Relaxed structures from a DFT study of LiNbO3 (R3c); LiNbO3-type structure, in tension along [0001]

They can include metastable forms, forms that only their symmetry keeps from distorting, and reference structures, such as a clean host or a free molecule. Many lattices were held, and may come from another functional.

The crystal (LiNbO3), relaxed in r2SCAN with its tensile strain held at 1% and its other strains free:
{"group": "R3c", "cell": {"a": 5.123, "c": 14.022}, "sites": [["Li", "6a", 0, 0, 0.2828], ["Nb", "6a", 0, 0, 0.4998], ["O", "18b", 0.0444, 0.3434, 0.0628]]}

The crystal (LiNbO3), relaxed in r2SCAN with its tensile strain held at 2.5% and its other strains free:
{"group": "R3c", "cell": {"a": 5.104, "c": 14.23}, "sites": [["Li", "6a", 0, 0, 0.2164], ["Nb", "6a", 0, 0, 0.0002], ["O", "18b", 0.0098, 0.3774, 0.2708]]}

The crystal (LiNbO3), relaxed in r2SCAN with its tensile strain held at 5% and its other strains free:
{"group": "R3c", "cell": {"a": 5.075, "c": 14.577}, "sites": [["Li", "6a", 0, 0, 0.2155], ["Nb", "6a", 0, 0, 0.4999], ["O", "18b", 0.0092, 0.3769, 0.2712]]}

The crystal (LiNbO3), relaxed in r2SCAN with its tensile strain held at 7.5% and its other strains free:
{"group": "R3c", "cell": {"a": 5.052, "c": 14.924}, "sites": [["Li", "6a", 0, 0, 0.2152], ["Nb", "6a", 0, 0, 0.4992], ["O", "18b", 0.0085, 0.3763, 0.2715]]}

The crystal (LiNbO3), relaxed in r2SCAN with its tensile strain held at 10% and its other strains free:
{"group": "R3c", "cell": {"a": 5.033, "c": 15.271}, "sites": [["Li", "6a", 0, 0, 0.2849], ["Nb", "6a", 0, 0, 0.0016], ["O", "18b", 0.0421, 0.3412, 0.0615]]}

The crystal (LiNbO3), relaxed in r2SCAN with its tensile strain held at 12.5% and its other strains free:
{"group": "R3c", "cell": {"a": 5.016, "c": 15.618}, "sites": [["Li", "6a", 0, 0, 0.2841], ["Nb", "6a", 0, 0, 0.0028], ["O", "18b", 0.0411, 0.3405, 0.0614]]}

The crystal (LiNbO3), relaxed in r2SCAN with its tensile strain held at 15% and its other strains free:
{"group": "R3c", "cell": {"a": 5.006, "c": 15.965}, "sites": [["Li", "6a", 0, 0, 0.2184], ["Nb", "6a", 0, 0, 0.4956], ["O", "18b", 0.0061, 0.3728, 0.2717]]}

The crystal (LiNbO3), relaxed in r2SCAN with its tensile strain held at 17.5% and its other strains free:
{"group": "R3c", "cell": {"a": 4.998, "c": 16.313}, "sites": [["Li", "6a", 0, 0, 0.2784], ["Nb", "6a", 0, 0, 0.0062], ["O", "18b", 0.038, 0.3383, 0.0621]]}

The crystal (LiNbO3), relaxed in r2SCAN with its tensile strain held at 25% and its other strains free:
{"group": "R3c", "cell": {"a": 5.012, "c": 17.354}, "sites": [["Li", "6a", 0, 0, 0.2657], ["Nb", "6a", 0, 0, 0.0125], ["O", "18b", 0.0343, 0.3336, 0.0643]]}

The crystal (LiNbO3), relaxed in r2SCAN with its tensile strain held at 27.5% and its other strains free:
{"group": "R3c", "cell": {"a": 5.029, "c": 17.701}, "sites": [["Li", "6a", 0, 0, 0.2613], ["Nb", "6a", 0, 0, 0.0148], ["O", "18b", 0.0016, 0.3674, 0.7317]]}

The crystal (LiNbO3), relaxed in r2SCAN with its tensile strain held at 22.5% and its other strains free:
{"group": "R3c", "cell": {"a": 5.005, "c": 17.007}, "sites": [["Li", "6a", 0, 0, 0.2693], ["Nb", "6a", 0, 0, 0.0106], ["O", "18b", 0.0353, 0.3351, 0.0637]]}

The crystal (LiNbO3), relaxed in r2SCAN with its tensile strain held at 20% and its other strains free:
{"group": "R3c", "cell": {"a": 4.998, "c": 16.66}, "sites": [["Li", "6a", 0, 0, 0.2742], ["Nb", "6a", 0, 0, 0.0084], ["O", "18b", 0.0365, 0.3368, 0.0628]]}

The crystal (LiNbO3), relaxed in PBEsol with its tensile strain held at 1% and its other strains free:
{"group": "R3c", "cell": {"a": 5.122, "c": 13.966}, "sites": [["Li", "6a", 0, 0, 0.218], ["Nb", "6a", 0, 0, 0.0009], ["O", "18b", 0.0104, 0.3798, 0.27]]}

The crystal (LiNbO3), relaxed in PBEsol with its tensile strain held at 2.5% and its other strains free:
{"group": "R3c", "cell": {"a": 5.103, "c": 14.173}, "sites": [["Li", "6a", 0, 0, 0.2171], ["Nb", "6a", 0, 0, 0.0009], ["O", "18b", 0.0102, 0.3796, 0.2704]]}

The crystal (LiNbO3), relaxed in PBEsol with its tensile strain held at 5% and its other strains free:
{"group": "R3c", "cell": {"a": 5.073, "c": 14.519}, "sites": [["Li", "6a", 0, 0, 0.2843], ["Nb", "6a", 0, 0, 0.4993], ["O", "18b", 0.0461, 0.3431, 0.0625]]}

The crystal (LiNbO3), relaxed in PBEsol with its tensile strain held at 7.5% and its other strains free:
{"group": "R3c", "cell": {"a": 5.047, "c": 14.865}, "sites": [["Li", "6a", 0, 0, 0.2149], ["Nb", "6a", 0, 0, 0.0003], ["O", "18b", 0.0093, 0.3791, 0.2713]]}

The crystal (LiNbO3), relaxed in PBEsol with its tensile strain held at 10% and its other strains free:
{"group": "R3c", "cell": {"a": 5.026, "c": 15.21}, "sites": [["Li", "6a", 0, 0, 0.2855], ["Nb", "6a", 0, 0, 0.0006], ["O", "18b", 0.0453, 0.3422, 0.0616]]}

The crystal (LiNbO3), relaxed in PBEsol with its tensile strain held at 12.5% and its other strains free:
{"group": "R3c", "cell": {"a": 5.005, "c": 15.556}, "sites": [["Li", "6a", 0, 0, 0.2851], ["Nb", "6a", 0, 0, 0.0016], ["O", "18b", 0.0442, 0.3416, 0.0614]]}

The crystal (LiNbO3), relaxed in PBEsol with its tensile strain held at 15% and its other strains free:
{"group": "R3c", "cell": {"a": 4.992, "c": 15.902}, "sites": [["Li", "6a", 0, 0, 0.217], ["Nb", "6a", 0, 0, 0.4967], ["O", "18b", 0.0075, 0.3759, 0.2717]]}

The crystal (LiNbO3), relaxed in PBEsol with its tensile strain held at 17.5% and its other strains free:
{"group": "R3c", "cell": {"a": 4.982, "c": 16.247}, "sites": [["Li", "6a", 0, 0, 0.2204], ["Nb", "6a", 0, 0, 0.4949], ["O", "18b", 0.0063, 0.3741, 0.2712]]}

The crystal (LiNbO3), relaxed in PBEsol with its tensile strain held at 22.5% and its other strains free:
{"group": "R3c", "cell": {"a": 4.984, "c": 16.939}, "sites": [["Li", "6a", 0, 0, 0.2696], ["Nb", "6a", 0, 0, 0.0099], ["O", "18b", 0.0385, 0.3368, 0.0639]]}

The crystal (LiNbO3), relaxed in PBEsol with its tensile strain held at 25% and its other strains free:
{"group": "R3c", "cell": {"a": 4.992, "c": 17.284}, "sites": [["Li", "6a", 0, 0, 0.2661], ["Nb", "6a", 0, 0, 0.0118], ["O", "18b", 0.0374, 0.3354, 0.0644]]}

The crystal (LiNbO3), relaxed in PBEsol with its tensile strain held at 20% and its other strains free:
{"group": "R3c", "cell": {"a": 4.979, "c": 16.593}, "sites": [["Li", "6a", 0, 0, 0.275], ["Nb", "6a", 0, 0, 0.0074], ["O", "18b", 0.0393, 0.3384, 0.0628]]}

The crystal (LiNbO3), relaxed in RPBE with its tensile strain held at 1% and its other strains free:
{"group": "R3c", "cell": {"a": 5.239, "c": 14.324}, "sites": [["Li", "6a", 0, 0, 0.2173], ["Nb", "6a", 0, 0, 0.4986], ["O", "18b", 0.0066, 0.3831, 0.271]]}

The crystal (LiNbO3), relaxed in RPBE with its tensile strain held at 2.5% and its other strains free:
{"group": "R3c", "cell": {"a": 5.225, "c": 14.537}, "sites": [["Li", "6a", 0, 0, 0.2838], ["Nb", "6a", 0, 0, 0.0016], ["O", "18b", 0.0497, 0.3397, 0.0619]]}

The crystal (LiNbO3), relaxed in RPBE with its tensile strain held at 5% and its other strains free:
{"group": "R3c", "cell": {"a": 5.201, "c": 14.892}, "sites": [["Li", "6a", 0, 0, 0.2849], ["Nb", "6a", 0, 0, 0.002], ["O", "18b", 0.049, 0.3391, 0.0614]]}

The crystal (LiNbO3), relaxed in RPBE with its tensile strain held at 7.5% and its other strains free:
{"group": "R3c", "cell": {"a": 5.181, "c": 15.246}, "sites": [["Li", "6a", 0, 0, 0.2852], ["Nb", "6a", 0, 0, 0.0028], ["O", "18b", 0.0477, 0.3384, 0.061]]}

The crystal (LiNbO3), relaxed in RPBE with its tensile strain held at 10% and its other strains free:
{"group": "R3c", "cell": {"a": 5.168, "c": 15.601}, "sites": [["Li", "6a", 0, 0, 0.2151], ["Nb", "6a", 0, 0, 0.4961], ["O", "18b", 0.004, 0.3794, 0.2726]]}

The crystal (LiNbO3), relaxed in RPBE with its tensile strain held at 12.5% and its other strains free:
{"group": "R3c", "cell": {"a": 5.158, "c": 15.955}, "sites": [["Li", "6a", 0, 0, 0.217], ["Nb", "6a", 0, 0, 0.4946], ["O", "18b", 0.0027, 0.3769, 0.2725]]}

The crystal (LiNbO3), relaxed in RPBE with its tensile strain held at 15% and its other strains free:
{"group": "R3c", "cell": {"a": 5.153, "c": 16.31}, "sites": [["Li", "6a", 0, 0, 0.2233], ["Nb", "6a", 0, 0, 0.492], ["O", "18b", 0.0007, 0.3732, 0.2713]]}

The crystal (LiNbO3), relaxed in RPBE with its tensile strain held at 20% and its other strains free:
{"group": "R3c", "cell": {"a": 5.172, "c": 17.019}, "sites": [["Li", "6a", 0, 0, 0.2356], ["Nb", "6a", 0, 0, 0.4868], ["O", "18b", 0.0389, 0.3376, 0.6022]]}

The crystal (LiNbO3), relaxed in RPBE with its tensile strain held at 17.5% and its other strains free:
{"group": "R3c", "cell": {"a": 5.158, "c": 16.664}, "sites": [["Li", "6a", 0, 0, 0.27], ["Nb", "6a", 0, 0, 0.0107], ["O", "18b", 0.0018, 0.3722, 0.7301]]}
